Relaxed crystal structures

BaFeIO6 (P312), relaxed in r2SCAN:
{"group": "P312", "cell": {"a": 5.238, "c": 5.751}, "sites": [["Ba", "1a", 0, 0, 0], ["Fe", "1d", "1/3", "2/3", 0.5], ["I", "1f", "2/3", "1/3", 0.5], ["O", "6l", 0.3943, 0.0199, 0.6884]]}

BaFe2OSe2 (P4/mmm), relaxed in r2SCAN:
{"group": "P4/mmm", "cell": {"a": 4.051, "c": 7.232}, "sites": [["Ba", "1b", 0, 0, 0.5], ["Fe", "2f", 0, 0.5, 0], ["Se", "2h", 0.5, 0.5, 0.2486], ["O", "1a", 0, 0, 0]]}

Ba4Fe4O9F2 (C2), relaxed in r2SCAN:
{"group": "C2", "cell": {"a": 9.963, "b": 5.732, "c": 9.864, "beta": 109.53}, "sites": [["Ba", "2a", 0, 0.4815, 0], ["Ba", "4c", 0.2451, -0.0022, 0.239], ["Ba", "2b", 0, 0, 0.5], ["Fe", "4c", 0.8667, 0.963, 0.1128], ["Fe", "4c", 0.6576, 0.034, 0.3722], ["O", "2a", 0, -0.0239, 0], ["O", "4c", 0.7467, 0.7293, -0.0016], ["O", "4c", 1.0018, 0.725, 0.2703], ["O", "4c", 0.7584, -0.007, 0.2477], ["O", "4c", 0.7275, 0.7771, 0.5028], ["F", "4c", 0.0012, 0.2408, 0.2523]]}

Ba4Mn2Fe2O9 (C2), relaxed in r2SCAN:
{"group": "C2", "cell": {"a": 9.805, "b": 5.728, "c": 9.947, "beta": 111.04}, "sites": [["Ba", "2a", 0, 0.4903, 0], ["Ba", "4c", 0.2522, -0.0111, 0.2397], ["Ba", "2b", 0, -0.02, 0.5], ["Mn", "4c", 0.8714, 0.9617, 0.1164], ["Fe", "4c", 0.6565, 0.0215, 0.3751], ["O", "2a", 0, 0.9781, 0], ["O", "4c", 0.7301, 0.7221, 0.9858], ["O", "4c", 1.007, 0.7342, 0.2542], ["O", "4c", 0.7646, -0.013, 0.2428], ["O", "4c", 0.7297, 0.7423, 0.4762]]}

Ba4Cu2Fe2O9 (C2), relaxed in r2SCAN:
{"group": "C2", "cell": {"a": 10.083, "b": 5.84, "c": 9.802, "beta": 107.06}, "sites": [["Ba", "2a", 0, 0.4903, 0], ["Ba", "4c", 0.2455, -0.0226, 0.225], ["Ba", "2b", 0, -0.0849, 0.5], ["Cu", "4c", 0.8649, 0.9783, 0.1049], ["Fe", "4c", 0.6797, -0.0093, 0.3846], ["O", "2a", 0, 0.9608, 0], ["O", "4c", 0.7305, 0.7406, 0.9953], ["O", "4c", 1.0079, 0.6032, 0.2969], ["O", "4c", 0.7833, -0.0119, 0.2579], ["O", "4c", 0.7177, 0.7029, 0.4757]]}

Ba4Zn2Fe2O9 (C2), relaxed in r2SCAN:
{"group": "C2", "cell": {"a": 10.046, "b": 5.745, "c": 9.917, "beta": 112.42}, "sites": [["Ba", "2a", 0, 0.49, 0], ["Ba", "4c", 0.2476, 0.9899, 0.2482], ["Ba", "2b", 0, 0.9605, 0.5], ["Fe", "4c", 0.8616, 0.9469, 0.109], ["Zn", "4c", 0.6641, 0.0368, 0.3755], ["O", "2a", 0, 0.9789, 0], ["O", "4c", 0.7257, 0.7408, 0.9845], ["O", "4c", 0.9988, 0.7181, 0.2549], ["O", "4c", 0.7715, 1.0001, 0.2456], ["O", "4c", 0.6909, 0.7483, 0.4762]]}

BaFeO2F (Pma2), relaxed in r2SCAN:
{"group": "Pma2", "cell": {"a": 8.085, "b": 5.729, "c": 5.73}, "sites": [["Ba", "2a", 0, 0, 0.5], ["Ba", "2b", 0, 0.5, 0.007], ["Fe", "2c", 0.25, 0.9833, 0.9861], ["Fe", "2c", 0.25, 0.5206, 0.5245], ["O", "2a", 0, 0, 0.0099], ["O", "2c", 0.25, 0.7486, 0.7527], ["O", "2c", 0.25, 0.2587, 0.7424], ["O", "2c", 0.25, 0.7379, 0.2633], ["F", "2b", 0, 0.5, 0.4975], ["F", "2c", 0.25, 0.2542, 0.2583]]}

Ba4Fe4O9F2 (P2), relaxed in r2SCAN:
{"group": "P2", "cell": {"a": 5.841, "b": 5.943, "c": 7.848, "beta": 90.11}, "sites": [["Ba", "1a", 0, 0.5, 0], ["Ba", "1b", 0, 0.4949, 0.5], ["Ba", "1c", 0.5, 0.0515, 0], ["Ba", "1d", 0.5, 0.0348, 0.5], ["Fe", "2e", 1.0077, 0.9681, 0.2553], ["Fe", "2e", 0.5192, 0.5657, 0.2311], ["O", "1a", 0, 0.0231, 0], ["O", "1b", 0, 0.0232, 0.5], ["O", "1c", 0.5, 0.5219, 0], ["O", "2e", 0.7427, 0.7897, 0.2503], ["O", "2e", 0.2531, 0.7465, 0.2675], ["O", "2e", 0.6927, 0.3203, 0.2874], ["F", "2e", 0.2231, 0.2571, 0.2488]]}

Ba4Mn2Fe2O9 (P2), relaxed in r2SCAN:
{"group": "P2", "cell": {"a": 5.723, "b": 5.706, "c": 7.961, "beta": 89.18}, "sites": [["Ba", "1a", 0, 0.501, 0], ["Ba", "1b", 0, 0.5, 0.5], ["Ba", "1c", 0.5, -0.0185, 0], ["Ba", "1d", 0.5, -0.0222, 0.5], ["Fe", "2e", 0.9635, 0.9778, 0.2536], ["Mn", "2e", 0.5111, 0.5, 0.24], ["O", "1a", 0, 0.0196, 0], ["O", "1b", 0, 0.0188, 0.5], ["O", "1c", 0.5, 0.4632, 0], ["O", "2e", 0.7483, 0.7375, 0.256], ["O", "2e", 0.252, 0.7278, 0.2605], ["O", "2e", 0.7278, 0.2428, 0.2678]]}

Ba2MnFeO5 (Pma2), relaxed in r2SCAN:
{"group": "Pma2", "cell": {"a": 7.738, "b": 5.759, "c": 5.738}, "sites": [["Ba", "2a", 0, 0, 0.5], ["Ba", "2b", 0, 0.5, -0.0173], ["Fe", "2c", 0.25, 0.9664, 0.9796], ["Mn", "2c", 0.25, 0.5172, 0.5016], ["O", "2a", 0, 0, 0.0209], ["O", "2c", 0.25, 0.7529, 0.7443], ["O", "2c", 0.25, 0.2597, 0.7301], ["O", "2c", 0.25, 0.7396, 0.2481], ["O", "2b", 0, 0.5, 0.4677]]}

Ba2CoFeO5 (Pma2), relaxed in r2SCAN:
{"group": "Pma2", "cell": {"a": 7.621, "b": 5.846, "c": 5.801}, "sites": [["Ba", "2a", 0, 0, 0.5], ["Ba", "2b", 0, 0.5, -0.031], ["Fe", "2c", 0.25, 0.9739, 0.9736], ["Co", "2c", 0.25, 0.5455, 0.4792], ["O", "2a", 0, 0, 0.013], ["O", "2c", 0.25, 0.7464, 0.7396], ["O", "2c", 0.25, 0.2254, 0.7777], ["O", "2c", 0.25, 0.7763, 0.2274], ["O", "2b", 0, 0.5, 0.4547]]}

Ba2MnFeO5 (Cc), relaxed in r2SCAN:
{"group": "Cc", "cell": {"a": 9.788, "b": 5.72, "c": 9.749, "beta": 110.14}, "sites": [["Ba", "4a", 0.375, 0.2443, 0.125], ["Ba", "4a", 0.1244, 0.2474, 0.3753], ["Fe", "4a", 0.984, 0.2091, 0.9853], ["Mn", "4a", 0.7597, 0.2798, 0.2603], ["O", "4a", 0.1278, 1.0036, 0.1279], ["O", "4a", 0.8704, 0.2482, 0.1294], ["O", "4a", 0.9014, 0.5066, 0.3978], ["O", "4a", 0.8552, 0.0064, 0.3598], ["O", "4a", 0.6292, 0.2572, 0.3714]]}

Ba2MnFeO5 (Aem2), relaxed in r2SCAN:
{"group": "Aem2", "cell": {"a": 5.763, "b": 7.765, "c": 11.385}, "sites": [["Ba", "4a", 0, 0, 0.25], ["Ba", "4b", 0.5, 0, -0.0025], ["Fe", "4c", 0.9637, 0.25, 0.9842], ["Mn", "4c", 0.5273, 0.25, 0.256], ["O", "4a", 0, 0, 0.0142], ["O", "4b", 0.5, 0, 0.2411], ["O", "4c", 0.7407, 0.25, 0.1282], ["O", "4c", 0.7586, 0.25, 0.3915], ["O", "4c", 0.2585, 0.25, 0.3588]]}

Ba2MnFeO5 (Aem2), relaxed in PBE+U:
{"group": "Aem2", "cell": {"a": 5.827, "b": 7.898, "c": 11.487}, "sites": [["Ba", "4a", 0, 0, 0.25], ["Ba", "4b", 0.5, 0, 0.9958], ["Fe", "4c", 0.964, 0.25, 0.9847], ["Mn", "4c", 0.5269, 0.25, 0.2548], ["O", "4a", 0, 0, 0.0156], ["O", "4b", 0.5, 0, 0.237], ["O", "4c", 0.7428, 0.25, 0.1268], ["O", "4c", 0.7557, 0.25, 0.3949], ["O", "4c", 0.2533, 0.25, 0.356]]}
